Relaxed structures from a DFT study of these cases:
- an antiparallel bilayer of SnSe2 in AbC AcB stacking; under a vertical pressure of 8 GPa, sites lettered from the bottom, anions in capitals
- an antiparallel bilayer of SnSe2 midway between AbC AcB and AbC BaC stacking; under a vertical pressure of 8 GPa, sites lettered from the bottom, anions in capitals
- an antiparallel bilayer of SnSe2 in AbC CbA stacking; under a vertical pressure of 8 GPa, sites lettered from the bottom, anions in capitals
- an antiparallel bilayer of SnSe2 sliding from AbC AcB to AbC BaC stacking; under a vertical pressure of 8 GPa, sites lettered from the bottom, anions in capitals
- an antiparallel bilayer of SnSe2 with its upper layer shifted 1/6 of the cell's long diagonal from AbC CbA stacking; under a vertical pressure of 8 GPa, sites lettered from the bottom, anions in capitals
- an antiparallel bilayer of SnSe2 with its upper layer shifted 5/12 of the cell's long diagonal from AbC CbA stacking; under a vertical pressure of 8 GPa, sites lettered from the bottom, anions in capitals

They can include metastable forms, forms that only their symmetry keeps from distorting, and reference structures, such as a clean host or a free molecule. Many lattices were held, and may come from another functional.

A free-standing sheet (4 Se and 2 Sn atoms), relaxed in r2SCAN+rVV10 under a vertical pressure of 8 GPa:
6
Lattice="3.3045 -1.9078 0 3.3045 1.9078 0 0 0 24" pbc="T T F"
Se 0 0 7.329
Sn 2.203 0 8.853
Se 4.406 0 10.39
Se 4.406 0 13.61
Sn 2.203 0 15.147
Se 0 0 16.671

A free-standing sheet (4 Se and 2 Sn atoms), relaxed in r2SCAN+rVV10 with the layers' lateral shift held under a vertical pressure of 8 GPa:
6
Lattice="3.3045 -1.9078 0 3.3045 1.9078 0 0 0 24" pbc="T T F"
Se 0.068 0 7.554
Sn 2.227 0 9.078
Se 4.314 0 10.633
Se 5.574 0 13.373
Sn 3.277 0 14.921
Se 1.063 0 16.441

A free-standing sheet (4 Se and 2 Sn atoms), relaxed in r2SCAN+rVV10 under a vertical pressure of 8 GPa:
6
Lattice="3.3045 -1.9078 0 3.3045 1.9078 0 0 0 24" pbc="T T F"
Se 0 0 7.731
Sn 2.203 0 9.254
Se 4.406 0 10.791
Se 0 0 13.201
Sn 4.406 0 14.753
Se 2.203 0 16.27

A free-standing sheet (4 Se and 2 Sn atoms), relaxed in r2SCAN+rVV10 with the layers' lateral shift held under a vertical pressure of 8 GPa:
6
Lattice="3.3045 -1.9078 0 3.3045 1.9078 0 0 0 24" pbc="T T F"
Se 6.579 0 7.705
Sn 2.188 0 9.227
Se 4.451 0 10.771
Se 0.547 0 13.227
Sn 4.96 0 14.776
Se 2.755 0 16.294

A free-standing sheet (4 Se and 2 Sn atoms), relaxed in r2SCAN+rVV10 with the layers' lateral shift held under a vertical pressure of 8 GPa:
6
Lattice="3.3045 -1.9078 0 3.3045 1.9078 0 0 0 24" pbc="T T F"
Se 6.588 0 7.676
Sn 2.195 0 9.197
Se 4.435 0 10.743
Se 1.131 0 13.257
Sn 5.499 0 14.803
Se 3.284 0 16.324

A free-standing sheet (4 Se and 2 Sn atoms), relaxed in rev-vdW-DF2 under a vertical pressure of 8 GPa:
6
Lattice="3.3242 -1.9192 0 3.3242 1.9192 0 0 0 24" pbc="T T F"
Se 0 0 7.32
Sn 2.216 0 8.862
Se 4.432 0 10.42
Se 4.432 0 13.58
Sn 2.216 0 15.138
Se 0 0 16.68

A free-standing sheet (4 Se and 2 Sn atoms), relaxed in rev-vdW-DF2 with the layers' lateral shift held under a vertical pressure of 8 GPa:
6
Lattice="3.3242 -1.9192 0 3.3242 1.9192 0 0 0 24" pbc="T T F"
Se 0.104 0 7.616
Sn 2.247 0 9.157
Se 4.297 0 10.759
Se 5.636 0 13.253
Sn 3.283 0 14.841
Se 1.053 0 16.374

A free-standing sheet (4 Se and 2 Sn atoms), relaxed in rev-vdW-DF2 under a vertical pressure of 8 GPa:
6
Lattice="3.3242 -1.9192 0 3.3242 1.9192 0 0 0 24" pbc="T T F"
Se 0 0 7.763
Sn 2.216 0 9.302
Se 4.432 0 10.863
Se 0 0 13.12
Sn 4.432 0 14.711
Se 2.216 0 16.242

A free-standing sheet (4 Se and 2 Sn atoms), relaxed in rev-vdW-DF2 with the layers' lateral shift held under a vertical pressure of 8 GPa:
6
Lattice="3.3242 -1.9192 0 3.3242 1.9192 0 0 0 24" pbc="T T F"
Se 6.607 0 7.74
Sn 2.196 0 9.279
Se 4.494 0 10.853
Se 0.552 0 13.14
Sn 4.99 0 14.728
Se 2.769 0 16.26

A free-standing sheet (4 Se and 2 Sn atoms), relaxed in rev-vdW-DF2 with the layers' lateral shift held under a vertical pressure of 8 GPa:
6
Lattice="3.3242 -1.9192 0 3.3242 1.9192 0 0 0 24" pbc="T T F"
Se 6.612 0 7.728
Sn 2.203 0 9.264
Se 4.482 0 10.852
Se 1.158 0 13.148
Sn 5.527 0 14.736
Se 3.288 0 16.272

A free-standing sheet (4 Se and 2 Sn atoms), relaxed in optB86b-vdW under a vertical pressure of 8 GPa:
6
Lattice="3.3177 -1.9155 0 3.3177 1.9155 0 0 0 24" pbc="T T F"
Se 0 0 7.317
Sn 2.212 0 8.86
Se 4.424 0 10.419
Se 4.424 0 13.581
Sn 2.212 0 15.14
Se 0 0 16.683

A free-standing sheet (4 Se and 2 Sn atoms), relaxed in optB86b-vdW with the layers' lateral shift held under a vertical pressure of 8 GPa:
6
Lattice="3.3177 -1.9155 0 3.3177 1.9155 0 0 0 24" pbc="T T F"
Se 0.101 0 7.606
Sn 2.242 0 9.148
Se 4.293 0 10.748
Se 5.622 0 13.263
Sn 3.278 0 14.85
Se 1.052 0 16.385

A free-standing sheet (4 Se and 2 Sn atoms), relaxed in optB86b-vdW under a vertical pressure of 8 GPa:
6
Lattice="3.3177 -1.9155 0 3.3177 1.9155 0 0 0 24" pbc="T T F"
Se 0 0 7.756
Sn 2.212 0 9.297
Se 4.424 0 10.859
Se 0 0 13.125
Sn 4.424 0 14.715
Se 2.212 0 16.248

A free-standing sheet (4 Se and 2 Sn atoms), relaxed in optB86b-vdW with the layers' lateral shift held under a vertical pressure of 8 GPa:
6
Lattice="3.3177 -1.9155 0 3.3177 1.9155 0 0 0 24" pbc="T T F"
Se 6.595 0 7.733
Sn 2.193 0 9.274
Se 4.483 0 10.847
Se 0.55 0 13.146
Sn 4.98 0 14.733
Se 2.764 0 16.267

A free-standing sheet (4 Se and 2 Sn atoms), relaxed in optB86b-vdW with the layers' lateral shift held under a vertical pressure of 8 GPa:
6
Lattice="3.3177 -1.9155 0 3.3177 1.9155 0 0 0 24" pbc="T T F"
Se 6.6 0 7.721
Sn 2.199 0 9.259
Se 4.472 0 10.846
Se 1.154 0 13.154
Sn 5.517 0 14.741
Se 3.282 0 16.279

A free-standing sheet (4 Se and 2 Sn atoms), relaxed in LDA under a vertical pressure of 8 GPa:
6
Lattice="3.266 -1.8856 0 3.266 1.8856 0 0 0 24" pbc="T T F"
Se 0 0 7.368
Sn 2.177 0 8.896
Se 4.355 0 10.441
Se 4.355 0 13.559
Sn 2.177 0 15.104
Se 0 0 16.632

A free-standing sheet (4 Se and 2 Sn atoms), relaxed in LDA with the layers' lateral shift held under a vertical pressure of 8 GPa:
6
Lattice="3.266 -1.8856 0 3.266 1.8856 0 0 0 24" pbc="T T F"
Se 0.099 0 7.66
Sn 2.207 0 9.186
Se 4.226 0 10.775
Se 5.532 0 13.237
Sn 3.228 0 14.811
Se 1.037 0 16.33

A free-standing sheet (4 Se and 2 Sn atoms), relaxed in LDA under a vertical pressure of 8 GPa:
6
Lattice="3.266 -1.8856 0 3.266 1.8856 0 0 0 24" pbc="T T F"
Se 0 0 7.812
Sn 2.177 0 9.338
Se 4.355 0 10.889
Se 0 0 13.093
Sn 4.355 0 14.675
Se 2.177 0 16.193

A free-standing sheet (4 Se and 2 Sn atoms), relaxed in LDA with the layers' lateral shift held under a vertical pressure of 8 GPa:
6
Lattice="3.266 -1.8856 0 3.266 1.8856 0 0 0 24" pbc="T T F"
Se 6.49 0 7.794
Sn 2.159 0 9.319
Se 4.415 0 10.883
Se 0.548 0 13.108
Sn 4.901 0 14.689
Se 2.716 0 16.207

A free-standing sheet (4 Se and 2 Sn atoms), relaxed in LDA with the layers' lateral shift held under a vertical pressure of 8 GPa:
6
Lattice="3.266 -1.8856 0 3.266 1.8856 0 0 0 24" pbc="T T F"
Se 6.494 0 7.78
Sn 2.164 0 9.302
Se 4.406 0 10.88
Se 1.14 0 13.12
Sn 5.43 0 14.698
Se 3.228 0 16.22

A free-standing sheet (4 Se and 2 Sn atoms), relaxed in r2SCAN+rVV10 with the layers' lateral shift held under a vertical pressure of 8 GPa:
6
Lattice="3.3045 -1.9078 0 3.3045 1.9078 0 0 0 24" pbc="T T F"
Se 3.285 1.867 7.63
Sn 2.199 -0.016 9.152
Se 4.43 0.057 10.701
Se 1.125 0.42 13.299
Sn 5.503 0.493 14.848
Se 3.285 0.517 16.37
